Relaxed structures from a DFT study of interstitial H near the interface of pseudomorphic Si0.75Ge0.25 on Si(001)

They can include metastable forms and reference structures, such as a clean host or a free molecule. Learned potentials proposed many of the starting structures, and made any amorphous part.

A periodic cell (Ge30HSi210, net moment 1 μB), relaxed in r2SCAN:
241
Lattice="12.174 0 0 0 12.174 0 0 0 32.9198" pbc="T T T"
Si 7.919 0.601 0.693
Si 11.567 1.854 0.698
Si 3.042 3.033 0.716
Si 6.686 4.289 0.695
Ge 10.349 5.476 0.721
Si 1.835 6.685 0.714
Si 5.475 7.926 0.71
Ge 9.126 9.136 0.719
Ge 0.633 10.31 0.696
Si 4.275 11.566 0.718
Ge 0.016 0.025 2.092
Si 3.663 1.216 2.084
Ge 7.313 2.445 2.088
Si 10.972 3.633 2.111
Si 2.411 4.851 2.067
Si 6.11 6.11 2.061
Si 9.754 7.31 2.124
Si 1.234 8.481 2.112
Si 4.861 9.739 2.091
Si 8.477 10.98 2.092
Ge 4.253 5.497 3.443
Si 7.914 6.711 3.443
Si 1.867 0.61 3.471
Si 5.472 1.798 3.465
Si 9.165 3.03 3.481
Si 0.606 4.275 3.465
Si 11.584 7.895 3.48
Si 3.044 9.136 3.469
Si 6.675 10.354 3.465
Ge 10.31 11.568 3.501
Si 6.09 0.003 4.843
Si 3.614 7.319 4.845
Si 7.298 8.517 4.795
Si 10.975 9.71 4.833
Si 2.468 10.974 4.828
Si 9.723 1.244 4.897
Ge 1.212 2.434 4.872
Ge 4.871 3.626 4.88
Ge 8.534 4.878 4.857
Si 0.006 6.077 4.86
Si 7.889 0.64 6.226
Si 1.824 6.683 6.228
Ge 5.481 7.884 6.208
Ge 9.137 9.081 6.206
Ge 0.621 10.367 6.226
Si 4.263 11.614 6.204
Si 11.537 1.825 6.273
Si 3.032 3.049 6.286
Si 6.708 4.253 6.265
Si 10.383 5.465 6.254
Si 0 0.027 7.645
Si 3.657 1.224 7.622
Si 7.304 2.439 7.623
Si 10.958 3.65 7.641
Si 2.429 4.877 7.626
Si 6.08 6.053 7.627
Si 9.723 7.249 7.621
Si 1.209 8.498 7.586
Ge 4.882 9.785 7.602
Ge 8.539 10.975 7.616
Si 1.833 0.629 8.991
Si 5.476 1.853 8.982
Si 9.126 3.03 8.998
Si 0.613 4.266 9.003
Si 4.261 5.445 8.99
Si 7.904 6.649 8.976
Ge 11.555 7.915 9.003
Ge 3.006 9.143 9.001
Si 6.71 10.354 9.002
Si 10.375 11.574 9.024
Ge 6.115 0.025 10.377
Si 9.73 1.211 10.368
Si 1.251 2.452 10.36
Si 4.864 3.644 10.382
Si 8.485 4.843 10.356
Si 0.023 6.075 10.385
Ge 3.657 7.268 10.408
Ge 7.313 8.503 10.376
Si 10.951 9.76 10.41
Si 2.377 10.984 10.374
Ge 11.588 1.795 11.745
Ge 10.318 5.507 11.735
Si 7.949 0.626 11.786
Si 3.042 3.054 11.758
Si 6.685 4.255 11.753
Si 1.807 6.672 11.792
Si 5.496 7.874 11.792
Si 9.135 9.158 11.777
Si 0.605 10.341 11.768
Ge 4.22 11.577 11.761
Si 3.608 1.239 13.145
Si 7.317 2.451 13.125
Si 2.444 4.863 13.148
Si 9.694 7.335 13.14
Si 1.235 8.523 13.124
Ge 10.953 3.657 13.173
Si 6.092 6.062 13.155
Ge 4.876 9.71 13.18
Si 8.525 10.968 13.151
Si 0.006 12.133 13.161
Si 1.824 0.571 14.515
Ge 5.471 1.828 14.523
Si 9.09 3.07 14.533
Si 0.642 4.256 14.52
Si 4.26 5.478 14.523
Si 7.901 6.701 14.526
Ge 11.55 7.943 14.509
Si 3.016 9.104 14.549
Si 6.727 10.356 14.547
Si 10.348 11.552 14.514
Ge 9.711 1.217 15.903
Ge 1.225 2.415 15.912
Si 4.869 3.68 15.914
Si 8.51 4.885 15.902
Ge 0.014 6.07 15.926
Si 3.653 7.293 15.904
Si 7.306 8.522 15.902
Si 10.94 9.768 15.921
Si 2.426 10.94 15.899
Si 6.077 12.149 15.919
Si 7.872 0.594 17.297
Si 11.55 1.824 17.303
Si 3.072 3.053 17.289
Si 6.695 4.27 17.271
Si 10.32 5.465 17.29
Si 1.858 6.699 17.302
Si 5.476 7.917 17.265
Si 9.123 9.128 17.275
Si 0.601 10.355 17.272
Si 4.245 11.551 17.27
Si 3.659 1.215 18.633
Si 7.291 2.438 18.64
Si 6.087 6.092 18.631
Si 9.732 7.304 18.642
Si 1.217 8.53 18.639
Si 4.854 9.731 18.643
Si 8.502 10.947 18.645
Si 12.168 12.172 18.646
Si 10.941 3.648 18.651
Si 2.443 4.866 18.653
Si 1.828 0.618 19.991
Si 5.474 1.819 20.009
Si 9.117 3.039 20.007
Si 0.603 4.257 19.997
Si 4.272 5.475 20.001
Si 7.904 6.7 20.005
Si 11.563 7.913 19.997
Si 3.03 9.129 20.016
Si 6.68 10.339 20.008
Si 10.332 11.565 19.996
Si 9.728 1.213 21.366
Si 1.214 2.435 21.361
Si 4.868 3.648 21.366
Si 8.509 4.869 21.364
Si 12.155 6.075 21.354
Si 3.641 7.287 21.365
Si 7.283 8.516 21.374
Si 10.927 9.738 21.353
Si 2.417 10.97 21.362
Si 6.076 12.165 21.372
Si 7.906 0.603 22.729
Si 11.557 1.835 22.72
Si 3.043 3.034 22.723
Si 6.691 4.256 22.73
Si 10.336 5.478 22.721
Si 1.817 6.636 22.705
Si 5.459 7.908 22.738
Si 9.115 9.13 22.726
Si 0.563 10.395 22.7
Si 4.248 11.555 22.735
H 2.6 9.001 23.065
Si 1.333 8.563 24.001
Si 12.162 0.021 24.095
Si 3.655 1.214 24.088
Si 7.305 2.432 24.089
Si 10.954 3.658 24.086
Si 2.436 4.848 24.095
Si 6.092 6.086 24.09
Si 9.752 7.31 24.081
Si 4.874 9.739 24.11
Si 8.528 10.959 24.093
Si 1.828 0.612 25.449
Si 9.131 3.042 25.449
Si 4.265 5.477 25.45
Si 7.925 6.697 25.449
Si 11.586 7.922 25.434
Si 5.479 1.825 25.45
Si 0.607 4.257 25.453
Si 3.075 9.143 25.508
Si 6.708 10.352 25.453
Si 10.348 11.573 25.456
Si 6.091 0.001 26.813
Si 9.74 1.223 26.819
Si 1.219 2.435 26.816
Si 4.873 3.652 26.811
Si 8.526 4.868 26.81
Si 0.012 6.096 26.802
Si 3.662 7.294 26.829
Si 7.317 8.523 26.809
Si 10.973 9.742 26.802
Si 2.436 10.974 26.832
Si 7.913 0.612 28.176
Si 11.569 1.83 28.179
Si 3.049 3.046 28.173
Si 6.698 4.259 28.173
Si 10.354 5.481 28.165
Si 1.831 6.696 28.178
Si 5.494 7.91 28.173
Si 9.143 9.131 28.168
Si 0.612 10.353 28.179
Si 4.269 11.574 28.182
Si 0.006 0.004 29.538
Si 3.659 1.226 29.543
Si 7.304 2.435 29.539
Si 10.963 3.659 29.538
Si 2.441 4.871 29.536
Si 6.09 6.083 29.535
Si 9.743 7.303 29.528
Si 1.226 8.526 29.535
Si 4.879 9.736 29.527
Si 8.53 10.959 29.532
Si 1.833 0.61 30.899
Si 5.481 1.831 30.909
Si 9.131 3.044 30.895
Si 0.62 4.264 30.898
Si 4.262 5.481 30.902
Si 7.913 6.697 30.889
Si 11.57 7.909 30.884
Si 3.06 9.126 30.893
Si 6.7 10.35 30.891
Si 10.354 11.574 30.893
Si 8.503 4.868 32.245
Si 7.282 8.516 32.246
Si 10.957 9.736 32.227
Si 2.477 10.961 32.245
Si 9.746 1.221 32.264
Si 1.223 2.437 32.261
Si 4.862 3.657 32.271
Si 0.024 6.098 32.252
Si 3.655 7.305 32.271
Si 6.092 12.172 32.262

A periodic cell (Ge30HSi210, net moment 1 μB), relaxed in r2SCAN:
241
Lattice="12.174 0 0 0 12.174 0 0 0 32.9198" pbc="T T T"
Si 7.908 0.598 0.694
Si 11.557 1.851 0.697
Si 3.033 3.031 0.715
Si 6.676 4.286 0.694
Ge 10.339 5.472 0.718
Si 1.823 6.683 0.711
Si 5.465 7.925 0.71
Ge 9.116 9.134 0.718
Ge 0.622 10.308 0.694
Si 4.263 11.564 0.719
Ge 0.008 0.023 2.092
Si 3.655 1.214 2.085
Ge 7.305 2.443 2.087
Si 10.965 3.631 2.109
Si 2.403 4.85 2.064
Si 6.102 6.108 2.059
Si 9.746 7.307 2.122
Si 1.226 8.479 2.11
Si 4.853 9.738 2.091
Si 8.469 10.977 2.092
Ge 4.245 5.496 3.441
Si 7.907 6.709 3.441
Si 1.859 0.609 3.47
Si 5.465 1.797 3.465
Si 9.159 3.029 3.48
Si 0.6 4.274 3.463
Si 11.576 7.893 3.478
Si 3.036 9.134 3.468
Si 6.667 10.352 3.465
Ge 10.303 11.567 3.5
Si 6.086 0.002 4.842
Si 3.609 7.318 4.843
Si 7.293 8.516 4.794
Si 10.97 9.709 4.832
Si 2.463 10.973 4.827
Si 9.718 1.243 4.896
Ge 1.207 2.434 4.871
Ge 4.866 3.626 4.879
Ge 8.53 4.878 4.856
Si 0.002 6.077 4.858
Si 7.886 0.639 6.225
Si 1.82 6.682 6.226
Ge 5.477 7.883 6.207
Ge 9.133 9.08 6.205
Ge 0.617 10.366 6.225
Si 4.259 11.614 6.203
Si 11.533 1.825 6.272
Si 3.028 3.048 6.285
Si 6.705 4.252 6.264
Si 10.38 5.465 6.253
Si 12.172 0.027 7.643
Si 3.655 1.224 7.621
Si 7.302 2.439 7.622
Si 10.957 3.651 7.64
Si 2.427 4.877 7.625
Si 6.079 6.053 7.626
Si 9.721 7.249 7.62
Si 1.208 8.498 7.585
Ge 4.881 9.785 7.601
Ge 8.537 10.976 7.615
Si 1.833 0.629 8.99
Si 5.476 1.853 8.981
Si 9.125 3.031 8.997
Si 0.612 4.266 9.002
Si 4.26 5.445 8.989
Si 7.903 6.65 8.975
Ge 11.554 7.915 9.002
Ge 3.005 9.143 9
Si 6.71 10.355 9.001
Si 10.375 11.575 9.023
Ge 6.117 0.026 10.376
Si 9.732 1.213 10.368
Si 1.253 2.452 10.359
Si 4.866 3.645 10.381
Si 8.486 4.845 10.354
Si 0.025 6.076 10.384
Ge 3.659 7.269 10.407
Ge 7.314 8.504 10.376
Si 10.953 9.761 10.409
Si 2.379 10.986 10.373
Ge 11.591 1.798 11.744
Ge 10.321 5.509 11.733
Si 7.951 0.628 11.786
Si 3.045 3.054 11.757
Si 6.687 4.257 11.751
Si 1.809 6.674 11.79
Si 5.498 7.875 11.791
Si 9.138 9.16 11.776
Si 0.608 10.342 11.766
Ge 4.222 11.578 11.761
Si 3.614 1.24 13.145
Si 7.322 2.454 13.123
Si 2.449 4.865 13.146
Si 9.7 7.338 13.138
Si 1.24 8.525 13.123
Ge 10.958 3.66 13.173
Si 6.096 6.064 13.155
Ge 4.881 9.713 13.18
Si 8.531 10.971 13.152
Si 0.011 12.134 13.159
Si 1.829 0.573 14.513
Ge 5.478 1.83 14.522
Si 9.094 3.074 14.531
Si 0.649 4.259 14.518
Si 4.265 5.479 14.522
Si 7.908 6.704 14.522
Ge 11.556 7.946 14.507
Si 3.022 9.106 14.548
Si 6.732 10.359 14.547
Si 10.356 11.556 14.516
Ge 9.719 1.224 15.903
Ge 1.23 2.416 15.91
Si 4.874 3.682 15.914
Si 8.518 4.891 15.9
Ge 0.024 6.075 15.924
Si 3.661 7.295 15.903
Si 7.316 8.525 15.9
Si 10.95 9.771 15.921
Si 2.434 10.942 15.898
Si 6.087 12.154 15.919
Si 7.883 0.596 17.299
Si 11.556 1.832 17.305
Si 3.076 3.052 17.288
Si 6.702 4.278 17.268
Si 10.332 5.467 17.286
Si 1.867 6.705 17.304
Si 5.487 7.919 17.26
Si 9.133 9.132 17.274
Si 0.611 10.357 17.274
Si 4.255 11.556 17.267
Si 12.171 0.002 18.643
Si 3.661 1.215 18.634
Si 7.302 2.446 18.633
Si 2.445 4.864 18.649
Si 6.091 6.096 18.633
Si 9.749 7.307 18.636
Si 1.233 8.535 18.647
Si 4.87 9.737 18.633
Si 8.519 10.949 18.649
Si 10.952 3.657 18.656
Si 1.825 0.619 19.991
Si 5.482 1.833 19.996
Si 9.126 3.04 20.006
Si 0.611 4.27 20.008
Si 4.268 5.476 19.998
Si 7.922 6.695 19.992
Si 11.576 7.916 20
Si 3.058 9.14 20.015
Si 6.693 10.343 20.003
Si 10.35 11.561 20.006
Si 6.107 0.014 21.353
Si 9.744 1.216 21.365
Si 1.219 2.44 21.361
Si 4.873 3.653 21.364
Si 8.524 4.871 21.363
Si 0.011 6.098 21.371
Si 3.671 7.298 21.363
Si 7.328 8.519 21.357
Si 10.972 9.741 21.369
Si 2.447 10.982 21.363
Si 7.922 0.606 22.726
Si 11.568 1.829 22.724
Si 3.04 3.06 22.722
Si 6.702 4.251 22.724
Si 10.352 5.481 22.723
Si 1.838 6.712 22.734
Si 5.521 7.868 22.705
Si 9.143 9.129 22.725
Si 0.625 10.354 22.732
Si 4.269 11.632 22.705
H 3.486 9.261 23.06
Si 4.748 9.703 23.999
Si 12.165 0.001 24.087
Si 3.647 1.245 24.094
Si 7.306 2.427 24.087
Si 10.955 3.653 24.086
Si 2.428 4.878 24.088
Si 6.095 6.066 24.097
Si 9.731 7.298 24.088
Si 1.211 8.527 24.109
Si 8.508 10.947 24.084
Si 1.818 0.612 25.448
Si 9.129 3.041 25.448
Si 0.604 4.264 25.45
Si 4.255 5.477 25.449
Si 6.672 10.338 25.434
Si 10.336 11.562 25.45
Si 5.476 1.832 25.451
Si 7.913 6.686 25.453
Si 11.55 7.909 25.45
Si 3.009 9.125 25.507
Si 9.732 1.215 26.812
Si 1.212 2.437 26.812
Si 4.866 3.654 26.813
Si 8.518 4.861 26.815
Si 12.164 6.086 26.814
Si 3.649 7.292 26.828
Si 7.289 8.517 26.799
Si 10.945 9.737 26.81
Si 2.422 10.972 26.831
Si 6.069 12.165 26.799
Si 7.899 0.601 28.163
Si 11.56 1.828 28.174
Si 3.04 3.044 28.172
Si 6.689 4.257 28.176
Si 10.341 5.471 28.175
Si 1.816 6.691 28.178
Si 5.476 7.906 28.174
Si 9.116 9.133 28.166
Si 0.594 10.35 28.177
Si 4.254 11.57 28.18
Si 12.167 0.002 29.535
Si 3.647 1.223 29.54
Si 7.291 2.425 29.532
Si 10.95 3.65 29.543
Si 2.429 4.868 29.536
Si 6.077 6.081 29.536
Si 9.724 7.301 29.525
Si 1.213 8.524 29.533
Si 4.866 9.734 29.527
Si 8.51 10.957 29.532
Si 1.821 0.608 30.897
Si 5.469 1.827 30.907
Si 9.117 3.034 30.894
Si 0.609 4.26 30.898
Si 4.251 5.478 30.902
Si 7.899 6.695 30.89
Si 11.554 7.907 30.88
Si 3.047 9.124 30.892
Si 6.684 10.348 30.893
Si 10.34 11.572 30.89
Si 8.491 4.863 32.242
Si 0.012 6.096 32.248
Si 7.271 8.515 32.247
Si 10.946 9.734 32.224
Si 2.467 10.959 32.244
Si 9.734 1.216 32.265
Si 1.214 2.434 32.261
Si 4.853 3.653 32.269
Si 3.644 7.303 32.27
Si 6.08 12.17 32.263

A periodic cell (Ge30HSi210, net moment 1 μB), relaxed in r2SCAN:
241
Lattice="12.174 0 0 0 12.174 0 0 0 32.9198" pbc="T T T"
Si 7.911 0.609 0.7
Si 11.56 1.864 0.704
Si 3.035 3.043 0.722
Si 6.68 4.299 0.705
Ge 10.341 5.484 0.724
Si 1.827 6.694 0.718
Si 5.468 7.935 0.717
Ge 9.119 9.143 0.724
Ge 0.625 10.318 0.7
Si 4.262 11.577 0.73
Ge 0.01 0.034 2.096
Si 3.654 1.226 2.093
Ge 7.307 2.452 2.094
Si 10.966 3.642 2.115
Si 2.405 4.86 2.071
Si 6.105 6.119 2.068
Si 9.749 7.317 2.127
Si 1.228 8.489 2.116
Si 4.855 9.747 2.096
Si 8.471 10.986 2.096
Ge 4.248 5.503 3.447
Si 7.911 6.717 3.447
Si 1.86 0.617 3.477
Si 5.468 1.804 3.47
Si 9.161 3.036 3.485
Si 0.602 4.282 3.468
Si 11.58 7.901 3.483
Si 3.039 9.141 3.473
Si 6.67 10.359 3.469
Ge 10.306 11.574 3.504
Si 6.088 0.008 4.846
Si 3.612 7.324 4.848
Si 7.296 8.523 4.799
Si 10.973 9.715 4.835
Si 2.465 10.979 4.831
Si 9.72 1.249 4.899
Ge 1.208 2.44 4.876
Ge 4.869 3.632 4.883
Ge 8.532 4.884 4.86
Si 0.004 6.083 4.863
Si 7.888 0.642 6.228
Si 1.823 6.685 6.23
Ge 5.481 7.886 6.21
Ge 9.136 9.084 6.208
Ge 0.62 10.369 6.228
Si 4.262 11.616 6.205
Si 11.535 1.828 6.276
Si 3.031 3.052 6.288
Si 6.707 4.255 6.267
Si 10.383 5.468 6.256
Si 0.001 0.029 7.645
Si 3.658 1.226 7.622
Si 7.305 2.441 7.623
Si 10.959 3.652 7.642
Si 2.43 4.879 7.627
Si 6.081 6.054 7.628
Si 9.723 7.251 7.622
Si 1.21 8.5 7.586
Ge 4.883 9.786 7.602
Ge 8.54 10.977 7.617
Si 1.837 0.627 8.99
Si 5.479 1.852 8.982
Si 9.128 3.03 8.998
Si 0.616 4.265 9.003
Si 4.263 5.444 8.99
Si 7.906 6.647 8.976
Ge 11.558 7.913 9.003
Ge 3.009 9.141 9.001
Si 6.713 10.353 9.001
Si 10.378 11.573 9.024
Ge 6.12 0.024 10.375
Si 9.735 1.21 10.367
Si 1.257 2.449 10.358
Si 4.869 3.643 10.381
Si 8.489 4.842 10.355
Si 0.028 6.074 10.384
Ge 3.661 7.267 10.407
Ge 7.316 8.5 10.374
Si 10.955 9.758 10.409
Si 2.382 10.983 10.373
Ge 11.596 1.79 11.74
Ge 10.324 5.502 11.733
Si 7.955 0.622 11.783
Si 3.049 3.049 11.757
Si 6.691 4.252 11.751
Si 1.812 6.668 11.79
Si 5.501 7.869 11.791
Si 9.139 9.152 11.773
Si 0.611 10.336 11.765
Ge 4.226 11.573 11.759
Si 3.617 1.233 13.143
Si 7.327 2.447 13.121
Si 2.452 4.858 13.146
Si 9.701 7.33 13.135
Si 1.243 8.518 13.121
Si 8.53 10.961 13.144
Ge 10.964 3.65 13.167
Si 6.099 6.057 13.153
Ge 4.883 9.707 13.178
Si 0.014 12.127 13.156
Si 1.833 0.563 14.51
Ge 5.483 1.82 14.518
Si 9.104 3.06 14.524
Si 0.652 4.248 14.516
Si 4.269 5.469 14.521
Si 7.91 6.694 14.52
Ge 11.558 7.936 14.504
Si 3.025 9.098 14.546
Si 6.735 10.35 14.544
Si 10.355 11.54 14.505
Ge 9.719 1.201 15.892
Ge 1.233 2.405 15.907
Si 4.88 3.669 15.911
Si 8.527 4.877 15.889
Ge 0.023 6.062 15.92
Si 3.664 7.286 15.899
Si 7.319 8.516 15.897
Si 10.949 9.76 15.916
Si 2.436 10.933 15.895
Si 6.089 12.143 15.918
Si 7.886 0.583 17.296
Si 11.556 1.801 17.289
Si 3.081 3.039 17.285
Si 6.718 4.255 17.253
Si 10.332 5.456 17.284
Si 1.869 6.689 17.294
Si 5.491 7.909 17.257
Si 9.135 9.121 17.272
Si 0.61 10.346 17.267
Si 4.256 11.546 17.265
Si 3.664 1.202 18.638
Si 7.304 2.43 18.634
Si 10.941 3.621 18.626
Si 2.452 4.854 18.643
Si 6.119 6.076 18.607
Si 9.747 7.297 18.638
Si 1.228 8.519 18.631
Si 4.872 9.727 18.632
Si 8.519 10.937 18.646
Si 0.001 12.157 18.646
Si 1.831 0.597 19.999
Si 5.487 1.814 20.001
Si 9.126 3.033 20.004
Si 0.604 4.22 19.965
Si 4.306 5.449 19.966
Si 7.92 6.693 19.999
Si 11.578 7.912 19.994
Si 3.044 9.126 19.998
Si 6.692 10.334 20.004
Si 10.347 11.554 20.006
Si 12.142 6.034 21.3
Si 3.72 7.28 21.299
Si 9.736 1.211 21.367
Si 1.219 2.422 21.36
Si 4.881 3.639 21.362
Si 8.525 4.867 21.362
Si 7.302 8.514 21.369
Si 10.953 9.729 21.369
Si 2.445 10.95 21.368
Si 6.094 12.164 21.364
Si 1.943 6.362 22.472
Si 7.913 0.607 22.731
Si 11.553 1.857 22.724
Si 3.06 2.997 22.717
Si 6.703 4.254 22.726
Si 10.346 5.49 22.73
Si 5.481 7.901 22.736
Si 9.123 9.139 22.732
Si 0.58 10.434 22.717
Si 4.271 11.551 22.727
H 1.524 7.612 23.412
Si 12.156 0.053 24.1
Si 3.662 1.191 24.093
Si 7.306 2.433 24.091
Si 10.947 3.673 24.091
Si 2.462 4.789 24.099
Si 6.093 6.079 24.09
Si 9.734 7.318 24.087
Si 4.87 9.732 24.087
Si 8.516 10.964 24.099
Si 1.099 8.866 24.349
Si 4.263 5.488 25.449
Si 1.824 0.628 25.457
Si 5.478 1.83 25.452
Si 9.126 3.053 25.454
Si 0.6 4.276 25.451
Si 7.913 6.703 25.455
Si 11.497 7.944 25.522
Si 3.077 9.193 25.518
Si 6.688 10.354 25.457
Si 10.339 11.582 25.462
Si 6.082 0.009 26.82
Si 9.733 1.233 26.824
Si 1.216 2.455 26.817
Si 4.867 3.66 26.812
Si 8.517 4.876 26.816
Si 0 6.099 26.822
Si 3.642 7.309 26.814
Si 7.299 8.53 26.818
Si 10.921 9.776 26.859
Si 2.44 11.007 26.855
Si 7.904 0.622 28.182
Si 11.565 1.842 28.18
Si 3.043 3.062 28.179
Si 6.688 4.271 28.178
Si 10.341 5.486 28.177
Si 1.822 6.713 28.183
Si 5.471 7.921 28.172
Si 9.099 9.155 28.207
Si 0.604 10.367 28.187
Si 4.266 11.602 28.208
Si 0 0.018 29.545
Si 7.293 2.446 29.544
Si 10.953 3.666 29.547
Si 2.434 4.887 29.539
Si 6.074 6.096 29.537
Si 9.727 7.313 29.537
Si 1.215 8.54 29.544
Si 4.867 9.749 29.535
Si 3.653 1.251 29.561
Si 8.501 10.981 29.561
Si 1.825 0.625 30.909
Si 5.474 1.849 30.923
Si 9.121 3.051 30.901
Si 0.612 4.276 30.901
Si 4.253 5.493 30.909
Si 7.898 6.706 30.894
Si 11.558 7.919 30.889
Si 3.049 9.138 30.901
Si 6.677 10.364 30.911
Si 10.345 11.587 30.9
Si 8.492 4.877 32.249
Si 10.949 9.746 32.231
Si 6.077 0.012 32.277
Si 9.737 1.231 32.272
Si 1.216 2.451 32.268
Si 4.856 3.672 32.282
Si 0.015 6.108 32.255
Si 3.647 7.316 32.277
Si 7.272 8.526 32.254
Si 2.469 10.973 32.252
